Relaxed structures: I-42d CuAlS2(110) on Pm-3m BaSnO3(110)

2 cells of CuAlS2(110) on 3 of BaSnO3(110), with [1-10] along [1-11]; the film is strained by −3.3% and −4.3% in the plane and +3.3% along its normal. The learned potential PET-MAD placed the film on the substrate, for up to three pairs of terminations. DFT then relaxed up to 6 Å on each side of the interface, with the rest of the substrate held and the rest of the film rigid, and the same atoms of each slab alone.

The interface (20 Al, 21 Ba, 20 Cu, 63 O, 40 S and 21 Sn atoms), relaxed in r2SCAN+rVV10:
185
Lattice="4.1233 5.8312 0 -8.2465 5.8312 0 0 0 53.76" pbc="T T F"
O -6.184 4.471 7.223
O -2.061 4.47 7.223
O 2.063 4.471 7.223
Ba -4.122 5.684 8.231
Ba 0.001 5.684 8.231
Ba -4.122 11.515 8.231
O 0.001 2.621 8.375
O -4.122 8.452 8.375
O 0.001 8.452 8.375
Sn -2.06 2.974 8.472
Sn 2.063 2.974 8.472
Sn -2.06 8.805 8.472
O -6.185 7.136 9.67
O -2.061 7.136 9.67
O 2.062 7.136 9.67
O -2.065 4.23 10.043
O 2.058 4.23 10.043
O -2.065 10.061 10.043
O -0.001 0.017 11.302
Sn -6.185 5.826 11.306
O -4.124 5.848 11.302
Sn -2.062 5.826 11.306
O -0.001 5.848 11.302
Sn 2.061 5.826 11.306
Ba -0.002 2.889 11.353
Ba -4.126 8.72 11.353
Ba -0.003 8.72 11.353
O -2.062 1.458 12.775
O -6.185 4.373 12.775
O -2.062 4.373 12.775
O 2.062 4.373 12.775
O -6.185 7.289 12.775
O -2.062 7.289 12.775
Ba 0 0 14.233
O -4.123 2.916 14.233
Sn -2.062 2.916 14.233
O 0 2.916 14.233
Sn 2.062 2.916 14.233
Ba -4.123 5.831 14.233
Ba 0 5.831 14.233
O -4.123 8.747 14.233
Sn -2.062 8.747 14.233
O -2.062 1.458 15.691
O -6.185 4.373 15.691
O -2.062 4.373 15.691
O 2.062 4.373 15.691
O -6.185 7.289 15.691
O -2.062 7.289 15.691
O 0 0 17.148
Ba -4.123 2.916 17.148
Ba 0 2.916 17.148
Sn -6.185 5.831 17.148
O -4.123 5.831 17.148
Sn -2.062 5.831 17.148
O 0 5.831 17.148
Sn 2.062 5.831 17.148
Ba -4.123 8.747 17.148
O -2.062 1.458 18.606
O -6.185 4.373 18.606
O -2.062 4.373 18.606
O 2.062 4.373 18.606
O -6.185 7.289 18.606
O -2.062 7.289 18.606
Ba 0 0 20.064
O -4.123 2.916 20.064
Sn -2.062 2.916 20.064
O 0 2.916 20.064
Sn 2.062 2.916 20.064
Ba -4.123 5.831 20.064
Ba 0 5.831 20.064
O -4.123 8.747 20.064
Sn -2.062 8.747 20.064
O -2.062 1.458 21.522
O -6.185 4.373 21.522
O -2.062 4.373 21.522
O 2.062 4.373 21.522
O -6.185 7.289 21.522
O -2.062 7.289 21.522
O -4.139 5.866 22.945
Ba 0.002 8.738 22.877
Ba -0.002 2.906 22.985
Sn -2.058 5.826 22.984
Sn 2.051 5.811 22.998
Sn -6.194 5.851 22.966
O 0 5.86 22.985
Ba -4.126 8.762 22.99
O -4.114 11.609 22.968
O -2.059 4.254 24.271
O 2.042 4.309 24.409
O -6.107 4.462 24.475
O 2.26 7.127 24.541
O -2.215 7.209 24.529
O -6.24 7.3 24.506
O -0.004 8.229 25.442
Sn -2.17 2.878 25.774
Ba -4.22 6.022 25.791
Sn -1.921 8.818 25.839
O -0.096 2.861 25.922
Sn 2.016 2.979 25.938
O -3.987 8.836 25.851
Ba 4.112 5.824 25.982
Ba -0.156 5.638 26.138
O -2.687 4.43 26.898
O 2.021 4.578 27.225
O -5.278 3.97 27.397
S -5.858 7.534 28.111
Al -3.679 3.813 28.282
S 1.085 7.494 28.428
Al 2.477 3.912 28.791
S -3.617 10.318 28.89
S -1.275 4.544 29.074
Cu -7.439 6.659 29.336
Cu -0.746 6.677 29.398
S -4.451 4.495 30.417
Cu 1.595 6.87 30.611
Al -2.455 9.748 30.694
S 1.758 4.58 30.813
S -2.336 7.51 30.76
Al -0.37 3.947 30.923
S -0.364 1.697 30.962
Cu -4.273 6.502 31.212
Cu -3.567 4.013 32.511
Cu 2.77 3.963 32.737
Al -1.375 6.863 32.709
S 0.738 7.555 32.702
S -3.312 10.403 32.675
S -1.396 4.643 32.789
Al -7.557 6.777 32.763
S -5.453 7.535 32.757
S -0.284 1.699 34.621
Cu -0.361 3.955 34.648
Al -4.459 6.849 34.648
Al 1.726 6.849 34.648
S -2.346 7.53 34.621
Cu -2.423 9.787 34.648
S -4.393 4.631 34.677
S 1.792 4.631 34.677
S -5.426 7.546 36.55
S 0.759 7.546 36.55
Cu 0.666 1.038 36.575
Al -3.428 3.933 36.578
Al 2.757 3.933 36.578
S -1.315 4.613 36.604
Cu -1.395 6.869 36.575
S -3.376 10.444 36.604
S -0.27 1.715 38.533
Al -0.335 3.933 38.504
S -4.407 4.614 38.478
S 1.778 4.614 38.478
Cu -4.484 6.871 38.504
Cu 1.7 6.871 38.504
S -2.332 7.546 38.533
Al -2.397 9.764 38.504
Al 0.695 1.017 40.434
Cu -3.457 3.954 40.431
Cu 2.728 3.953 40.431
S -1.302 4.63 40.406
Al -1.366 6.848 40.434
S -3.364 10.461 40.406
S -5.438 7.529 40.461
S 0.747 7.529 40.461
Cu -0.346 3.944 42.343
Al -4.466 6.829 42.347
Al 1.719 6.829 42.347
Cu -2.408 9.775 42.343
S -0.281 1.68 42.368
S -4.375 4.614 42.377
S 1.81 4.614 42.377
S -2.342 7.511 42.368
S -5.517 7.546 44.187
S 0.667 7.546 44.187
Al -3.368 3.948 44.297
S -1.273 4.687 44.282
Al -5.429 9.78 44.297
S -3.334 10.518 44.282
Cu 0.503 1.181 44.534
Cu -1.558 7.012 44.534
Cu -4.082 6.695 45.599
Cu 2.103 6.695 45.599
Al -0.007 3.511 45.686
Al -2.068 9.343 45.686
S -4.326 4.541 46.216
S 1.858 4.541 46.216
S -0.264 1.624 46.639
S -2.325 7.455 46.639

The strained slab of I-42d CuAlS2(110) alone (20 Al, 20 Cu and 40 S atoms), relaxed in r2SCAN+rVV10:
80
Lattice="4.1233 5.8312 0 -8.2465 5.8312 0 0 0 32" pbc="T T F"
S -5.452 7.418 6.879
S 0.732 7.419 6.878
S -1.28 4.519 7.306
S -3.342 10.349 7.306
Al -3.153 3.487 7.829
Al -5.215 9.317 7.829
Cu -7.225 6.682 7.911
Cu -1.04 6.683 7.911
Cu -4.69 6.965 8.984
Cu 1.495 6.965 8.983
Al -0.322 3.928 9.229
S -4.407 4.661 9.246
S 1.777 4.662 9.246
Al -2.384 9.759 9.23
S -0.404 1.693 9.346
S -2.466 7.524 9.346
Al 0.65 0.975 11.193
Cu -3.476 3.914 11.191
Cu 2.709 3.914 11.191
S -1.32 4.59 11.152
Al -1.412 6.807 11.193
S -5.473 7.483 11.168
S 0.712 7.483 11.168
S -3.382 10.421 11.152
S -0.323 1.673 13.08
Cu -0.4 3.93 13.106
S -4.432 4.605 13.135
S 1.752 4.605 13.135
Al -4.498 6.823 13.107
Al 1.687 6.823 13.107
S -2.385 7.504 13.08
Cu -2.462 9.761 13.106
Cu 0.627 1.012 15.033
Al -3.467 3.907 15.036
Al 2.718 3.907 15.036
Cu -1.435 6.843 15.033
S -5.465 7.52 15.008
S 0.72 7.52 15.008
S -1.354 4.588 15.063
S -3.416 10.419 15.063
S -4.447 4.589 16.936
S 1.738 4.589 16.936
S -0.309 1.69 16.991
Al -0.375 3.908 16.963
Cu -4.524 6.845 16.963
Cu 1.661 6.845 16.963
S -2.371 7.521 16.991
Al -2.436 9.739 16.963
Al 0.656 0.992 18.892
Cu -3.496 3.928 18.889
Cu 2.689 3.928 18.889
S -1.342 4.604 18.864
Al -1.405 6.823 18.892
S -5.477 7.503 18.919
S 0.708 7.503 18.919
S -3.403 10.435 18.864
S -0.32 1.654 20.827
Cu -0.385 3.918 20.801
S -4.414 4.588 20.836
S 1.771 4.588 20.836
Al -4.505 6.803 20.806
Al 1.68 6.803 20.806
S -2.382 7.485 20.827
Cu -2.447 9.75 20.801
S -5.557 7.52 22.646
S 0.628 7.52 22.646
S -1.312 4.662 22.74
S -3.374 10.493 22.74
Al -3.407 3.923 22.755
Al -5.468 9.754 22.755
Cu 0.464 1.155 22.992
Cu -1.598 6.986 22.992
Al -0.046 3.486 24.145
Cu -4.121 6.669 24.057
Cu 2.064 6.669 24.057
Al -2.107 9.317 24.145
S -4.366 4.516 24.674
S 1.819 4.515 24.674
S -0.303 1.598 25.097
S -2.365 7.429 25.097
